Relaxed surfaces of PtGaSn (F-43m)

Miller indices refer to the conventional cell with roughly a = 6.3 Å. A slab's termination, or an adsorbate's site, needn't be the most stable one. Unless it was free, the lattice is the bulk crystal's, which may come from another functional.

A (111) slab with O added as an adsorbate (6 Ga, 1 O, 6 Pt and 6 Sn atoms), relaxed in RPBE with the first 9 atoms held:
19
Lattice="0 7.7654 0 -6.725 3.8827 0 0 0 19.771" pbc="T T F"
Sn -2.242 1.294 5.879
Sn -4.483 5.177 5.879
Sn 0 5.177 5.879
Pt -4.483 2.588 6.805
Pt 0 2.588 6.805
Pt -2.242 6.471 6.805
Ga 0 0 7.72
Ga -2.242 3.883 7.72
Ga -4.483 7.765 7.72
Sn -6.669 6.482 9.546
Sn -2.298 6.482 9.546
Sn -4.483 10.281 9.504
Pt -2.262 3.866 10.434
Pt -6.705 11.632 10.434
Pt -4.483 7.84 10.568
Ga -2.152 1.329 11.209
Ga -0.09 5.211 11.209
Ga -4.483 4.857 11.506
O -4.483 6.527 12.22

A (111) slab with O added as an adsorbate (6 Ga, 1 O, 6 Pt and 6 Sn atoms), relaxed in RPBE with the first 9 atoms held:
19
Lattice="0 7.7654 0 -6.725 3.8827 0 0 0 19.771" pbc="T T F"
Sn -2.242 1.294 5.879
Sn -4.483 5.177 5.879
Sn 0 5.177 5.879
Pt -4.483 2.588 6.805
Pt 0 2.588 6.805
Pt -2.242 6.471 6.805
Ga 0 0 7.72
Ga -2.242 3.883 7.72
Ga -4.483 7.765 7.72
Sn 0 2.588 9.379
Sn -4.483 2.588 9.671
Sn -2.242 6.471 9.671
Pt 0 0.074 10.419
Pt -2.177 3.846 10.419
Pt -4.548 7.728 10.419
Ga -1.51 1.717 11.816
Ga 0 4.332 11.816
Ga -5.215 5.599 11.816
O 0 2.588 12.828

A (111) slab with O added as an adsorbate (6 Ga, 1 O, 6 Pt and 6 Sn atoms), relaxed in RPBE with the first 9 atoms held:
19
Lattice="0 7.7654 0 -6.725 3.8827 0 0 0 19.771" pbc="T T F"
Sn -2.242 1.294 5.879
Sn -4.483 5.177 5.879
Sn 0 5.177 5.879
Pt -4.483 2.588 6.805
Pt 0 2.588 6.805
Pt -2.242 6.471 6.805
Ga 0 0 7.72
Ga -2.242 3.883 7.72
Ga -4.483 7.765 7.72
Sn -4.473 2.664 9.529
Sn -2.302 6.425 9.529
Sn -6.646 6.425 9.612
Pt -0.091 7.703 10.411
Pt -4.475 7.876 10.411
Pt -2.16 3.836 10.521
Ga -2.25 9.044 11.131
Ga -6.716 9.074 11.131
O -5.518 5.774 11.751
Ga -3.964 4.877 11.851

A (111) slab (6 Ga, 6 Pt and 6 Sn atoms), relaxed in RPBE with the first 9 atoms held:
18
Lattice="0 7.7654 0 -6.725 3.8827 0 0 0 19.771" pbc="T T F"
Sn -2.242 1.294 5.879
Sn -4.483 5.177 5.879
Sn 0 5.177 5.879
Pt -4.483 2.588 6.805
Pt 0 2.588 6.805
Pt -2.242 6.471 6.805
Ga 0 0 7.72
Ga -2.242 3.883 7.72
Ga -4.483 7.765 7.72
Sn 0 2.584 9.545
Sn -2.242 6.467 9.545
Sn -4.483 10.35 9.546
Pt -2.241 3.878 10.441
Pt -4.483 7.762 10.437
Pt -0.001 7.761 10.441
Ga -4.483 5.17 11.22
Ga -0.001 5.174 11.219
Ga -2.241 9.057 11.219
